Relaxed crystal structures

KGdGeS4 (P21), relaxed in r2SCAN:
{"group": "P2_1", "cell": {"a": 6.548, "b": 6.708, "c": 8.652, "beta": 107.38}, "sites": [["K", "2a", 0.2345, 0, 0.4357], ["Gd", "2a", 0.2711, 0.0185, 0.9482], ["Ge", "2a", 0.2757, 0.4831, 0.176], ["S", "2a", 0.0741, 0.4812, 0.3364], ["S", "2a", 0.0699, 0.4196, 0.9273], ["S", "2a", 0.477, 0.7466, 0.7778], ["S", "2a", 0.4792, 0.7527, 0.2033]]}

LiGdS2 (I41/amd), relaxed in r2SCAN:
{"group": "I4_1/amd", "origin": 1, "cell": {"a": 5.485, "c": 11.281}, "sites": [["Gd", "4a", 0, 0, 0], ["Li", "4b", 0, 0, 0.5], ["S", "8e", 0, 0, 0.2443]]}

Li2GdGaS4 (I-42m), relaxed in r2SCAN:
{"group": "I-42m", "cell": {"a": 6.499, "c": 7.17}, "sites": [["Gd", "2a", 0, 0, 0], ["Ga", "2b", 0, 0, 0.5], ["Li", "4d", 0, 0.5, 0.25], ["S", "8i", 0.2037, 0.2037, 0.3233]]}

Li2LaGaS4 (I-42m), relaxed in r2SCAN:
{"group": "I-42m", "cell": {"a": 6.563, "c": 7.442}, "sites": [["La", "2a", 0, 0, 0], ["Ga", "2b", 0, 0, 0.5], ["Li", "4d", 0, 0.5, 0.25], ["S", "8i", 0.2025, 0.2025, 0.3291]]}

NaCa2GdS4 (I4/mmm), relaxed in r2SCAN:
{"group": "I4/mmm", "cell": {"a": 5.645, "c": 11.489}, "sites": [["Gd", "2a", 0, 0, 0], ["Na", "2b", 0, 0, 0.5], ["Ca", "4d", 0, 0.5, 0.25], ["S", "4c", 0, 0.5, 0], ["S", "4e", 0, 0, 0.2386]]}

TlGdS2 (R-3m), relaxed in r2SCAN:
{"group": "R-3m", "cell": {"a": 4.066, "c": 22.469}, "sites": [["Gd", "3a", 0, 0, 0], ["Tl", "3b", 0, 0, 0.5], ["S", "6c", 0, 0, 0.2667]]}

KSr2GdS4 (I4/mmm), relaxed in r2SCAN:
{"group": "I4/mmm", "cell": {"a": 5.945, "c": 12.075}, "sites": [["Gd", "2a", 0, 0, 0], ["K", "2b", 0, 0, 0.5], ["Sr", "4d", 0, 0.5, 0.25], ["S", "4c", 0, 0.5, 0], ["S", "4e", 0, 0, 0.2258]]}

KBa2GdS4 (I-42m), relaxed in r2SCAN:
{"group": "I-42m", "cell": {"a": 7.701, "c": 7.723}, "sites": [["Gd", "2a", 0, 0, 0], ["K", "2b", 0, 0, 0.5], ["Ba", "4c", 0, 0.5, 0], ["S", "8i", 0.201, 0.201, 0.197]]}
